Relaxed structures from a DFT study of these cases:
- the reaction C4H7O2* + H* → nPrCOOH at a full inhibitor layer of butanoic acid (bound by nPrCOOH + NH2* → C4H7O2* + NH3; 4.3 per nm²) on amorphous Si3N4 with 4.3 NH2 and 4.3 NH per nm²
- the reaction C4H7O2* + H* → C3H8 + CO2* at a full inhibitor layer of butanoic acid (bound by nPrCOOH + NH2* → C4H7O2* + NH3; 4.3 per nm²) on amorphous Si3N4 with 4.3 NH2 and 4.3 NH per nm²

They can include metastable forms and reference structures, such as a clean host or a free molecule. Learned potentials proposed many of the starting structures, and made any amorphous part.

A slab (C17H45N41O10Si31), relaxed in r2SCAN+rVV10 with the first 39 atoms held:
144
Lattice="10.7284 0 0 0.5929 10.8538 0 0 0 30" pbc="T T F"
H 2.188 4.547 6
H 5.754 2.33 6.18
H 10.494 4.261 6.169
H 3.997 7.335 6.398
H 6.981 8.052 6.417
H 3.483 2.948 6.589
H 6.258 10.457 6.727
H 5.228 4.859 6.786
Si 1.007 4.577 6.898
H 1.956 8.568 7.009
H 10.335 1.802 7.178
N 3.734 6.919 7.282
Si 5.192 1.868 7.478
N 3.711 2.662 7.536
N 8.811 6.255 7.483
H 2.967 10.382 7.474
N 5.474 0.144 7.553
H 8.732 0.884 7.606
H 11.187 8.916 7.608
N 0.959 6.191 7.706
Si 7.428 7.49 7.714
N 8.138 0.096 7.828
Si 4.791 5.75 7.882
Si 2.231 7.385 7.867
N 10.335 8.554 8.019
N 1.193 3.546 8.275
Si 10.277 6.88 8.401
N 3.258 10.443 8.433
Si 10.619 2.415 8.501
N 6.178 6.616 8.522
Si 6.697 0.455 8.707
N 6.376 2.136 8.839
Si 2.889 3.427 8.774
Si 9.291 9.658 8.783
Si 8.696 4.95 8.914
N 7.897 8.588 8.904
N 9.094 3.269 8.985
N 3.942 4.813 9.137
N 2.371 7.853 9.543
Si 2.276 0.797 9.62
N 0.554 1.144 9.557
Si 3.475 9.264 9.637
Si 7.493 3.033 9.837
N 9.779 5.969 9.81
N 7.271 4.739 9.883
N 3.09 2.264 9.995
N 4.973 8.639 10.01
Si 6.631 8.922 10.012
Si 6.416 6.191 10.207
N 7.092 10.532 10.337
N 9.637 10.56 10.302
Si 3.906 5.08 10.826
N 3.446 10.561 10.815
Si 10.528 0.275 10.884
Si 1.945 7.074 11.105
N 7.018 7.594 11.052
N 5 6.269 11.219
N 2.269 5.34 11.26
N 7.774 2.483 11.469
Si 9.961 5.798 11.501
Si 8.418 10.374 11.502
Si 3.653 2.454 11.623
N 4.65 3.79 11.623
Si 4.703 7.906 11.596
N 0.963 9.685 11.583
N 11.088 7.074 11.756
N 10.448 4.152 11.918
N 3.039 8.006 12.134
N 4.745 1.262 12.209
N 10.495 1.368 12.253
Si 9.413 2.75 12.287
N 8.944 8.898 12.325
Si 4.38 10.709 12.293
Si 1.416 4.259 12.352
Si 10.617 8.598 12.414
Si 6.434 1.783 12.544
Si 7.86 7.587 12.507
N 2.199 2.718 12.553
H 4.898 4.123 12.551
N 8.65 6.105 12.588
N 5.274 9.213 12.659
Si 2.124 9.37 12.83
N 7.34 0.393 12.887
Si 1.278 1.4 13.207
N 2.932 10.835 13.3
H 8.734 5.58 13.471
O 6.308 2.901 13.772
O 6.801 7.885 13.76
C 6.019 9.017 13.806
H 7.924 10.758 13.771
O 9.008 2.75 13.891
O 1.338 4.999 13.867
N 0.837 8.844 13.858
O 3.554 5.224 14.01
C 2.451 5.405 14.487
H 0.899 8.189 14.622
O 0.843 1.777 14.745
O 6.021 9.739 14.769
C 5.556 2.841 14.921
C 9.011 3.49 14.993
O 9.022 4.703 14.983
O 4.828 1.918 15.172
H 5.284 4.882 15.246
H 9.169 0.733 15.387
H 10.855 6.538 15.504
H 2.669 7.138 15.624
H 2.87 0.257 15.697
H 7.518 1.179 15.786
C 5.769 4.053 15.773
H 6.828 4.31 15.781
C 2.234 6.14 15.778
C 1.634 1.922 15.865
C 8.553 1.228 16.141
C 8.985 2.684 16.263
O 1.812 3.018 16.324
C 0.809 6.227 16.3
C 2.148 0.633 16.428
H 1.913 10.767 16.422
H 2.885 5.66 16.514
H 0.477 5.225 16.574
H 10.005 2.748 16.662
H 8.364 3.229 16.979
H 4.134 3.731 17.123
C 5.21 3.917 17.179
H 1 8.191 17.214
H 8.932 10.313 17.373
C 8.664 0.496 17.471
H 5.092 6.056 17.529
C 0.706 7.172 17.488
H 3.549 1.553 17.744
H 5.643 3.034 17.661
H 9.695 0.497 17.831
C 2.791 0.771 17.799
H 10.413 7.215 17.871
C 5.503 5.162 18.005
H 3.914 10.694 18.016
H 6.579 5.322 18.11
H 8.046 0.968 18.239
H 1.358 6.852 18.305
H 1.252 1.998 18.712
C 1.794 1.071 18.91
H 1.062 0.265 19.01
H 5.076 5.087 19.007
H 2.296 1.18 19.873

A slab (C16H45N41O8Si31), relaxed in r2SCAN+rVV10 with the first 39 atoms held:
141
Lattice="10.7284 0 0 0.5929 10.8538 0 0 0 30" pbc="T T F"
H 2.188 4.547 6
H 5.754 2.33 6.18
H 10.494 4.261 6.169
H 3.997 7.335 6.398
H 6.981 8.052 6.417
H 3.483 2.948 6.589
H 6.258 10.457 6.727
H 5.228 4.859 6.786
Si 1.007 4.577 6.898
H 1.956 8.568 7.009
H 10.335 1.802 7.178
N 3.734 6.919 7.282
Si 5.192 1.868 7.478
N 3.711 2.662 7.536
N 8.811 6.255 7.483
H 2.967 10.382 7.474
N 5.474 0.144 7.553
H 8.732 0.884 7.606
H 11.187 8.916 7.608
N 0.959 6.191 7.706
Si 7.428 7.49 7.714
N 8.138 0.096 7.828
Si 4.791 5.75 7.882
Si 2.231 7.385 7.867
N 10.335 8.554 8.019
N 1.193 3.546 8.275
Si 10.277 6.88 8.401
N 3.258 10.443 8.433
Si 10.619 2.415 8.501
N 6.178 6.616 8.522
Si 6.697 0.455 8.707
N 6.376 2.136 8.839
Si 2.889 3.427 8.774
Si 9.291 9.658 8.783
Si 8.696 4.95 8.914
N 7.897 8.588 8.904
N 9.094 3.269 8.985
N 3.942 4.813 9.137
N 2.371 7.853 9.543
Si 2.263 0.8 9.615
N 0.54 1.139 9.563
Si 3.459 9.266 9.64
Si 7.498 3.03 9.843
N 9.812 5.941 9.802
N 7.258 4.733 9.867
N 3.086 2.263 9.988
N 4.959 8.654 10.037
Si 6.608 8.938 9.995
Si 6.399 6.175 10.199
N 7.098 10.532 10.329
N 9.645 10.525 10.315
Si 3.923 5.088 10.831
N 3.41 10.565 10.813
Si 10.528 0.271 10.904
N 7.01 7.599 11.023
Si 1.945 7.06 11.105
N 5 6.295 11.229
N 2.292 5.335 11.264
N 7.779 2.475 11.479
Si 9.984 5.727 11.52
Si 8.413 10.353 11.495
Si 3.68 2.452 11.602
N 4.669 3.799 11.629
Si 4.678 7.938 11.636
N 0.963 9.687 11.621
N 11.093 7.054 11.759
N 10.526 4.092 11.884
N 4.763 1.251 12.148
N 3.019 7.991 12.146
Si 8.166 7.416 12.155
N 10.5 1.36 12.276
Si 9.431 2.766 12.329
Si 4.395 10.7 12.254
Si 1.459 4.237 12.353
Si 10.658 8.571 12.448
N 8.956 8.872 12.36
Si 6.452 1.742 12.515
N 8.665 5.947 12.531
N 2.244 2.697 12.557
H 4.893 4.114 12.572
N 5.284 9.249 12.636
N 7.373 0.369 12.881
Si 2.144 9.368 12.851
Si 1.302 1.392 13.189
N 2.961 10.831 13.316
H 5.389 9.123 13.638
H 7.823 10.673 13.714
O 6.212 2.737 13.85
O 8.956 2.825 13.901
O 1.423 4.976 13.862
N 0.863 8.82 13.892
O 3.64 5.159 14.135
C 2.51 5.324 14.552
H 0.964 8.107 14.599
O 0.859 1.765 14.733
H 4.037 7.631 14.769
O 5.37 1.021 15.033
C 5.657 2.199 14.959
C 9.259 3.413 15.085
O 9.617 4.551 15.193
H 9.46 0.622 15.295
H 7.766 0.953 15.547
C 1.655 1.786 15.84
H 4.526 3.738 15.772
H 1.3 6.549 15.802
C 3.78 7.883 15.8
H 2.972 8.618 15.779
C 2.184 5.913 15.897
C 8.747 1.031 16.014
C 5.44 3.2 16.048
H 6.24 3.945 16.01
H 2.684 0.013 16.142
O 2.184 2.802 16.205
H 1.539 10.672 16.246
C 9.069 2.495 16.276
H 4.645 8.361 16.265
C 1.771 0.469 16.547
H 1.847 5.064 16.499
C 3.36 6.626 16.55
H 4.204 5.935 16.604
H 9.987 2.596 16.865
H 8.292 2.956 16.898
H 9.109 10.014 17.09
C 8.756 0.205 17.294
H 4.572 1.742 17.334
C 5.288 2.561 17.418
H 3.091 6.876 17.58
H 6.237 2.106 17.718
H 9.736 0.232 17.778
H 8.026 0.579 18.017
C 1.879 0.599 18.061
H 3.837 3.95 18.209
H 2.706 1.267 18.307
H 0.976 1.082 18.449
H 3.59 9.625 18.385
C 4.823 3.558 18.468
H 5.512 4.403 18.549
H 1.841 9.419 18.479
C 2.664 10.096 18.723
H 4.752 3.093 19.453
H 2.71 10.186 19.809
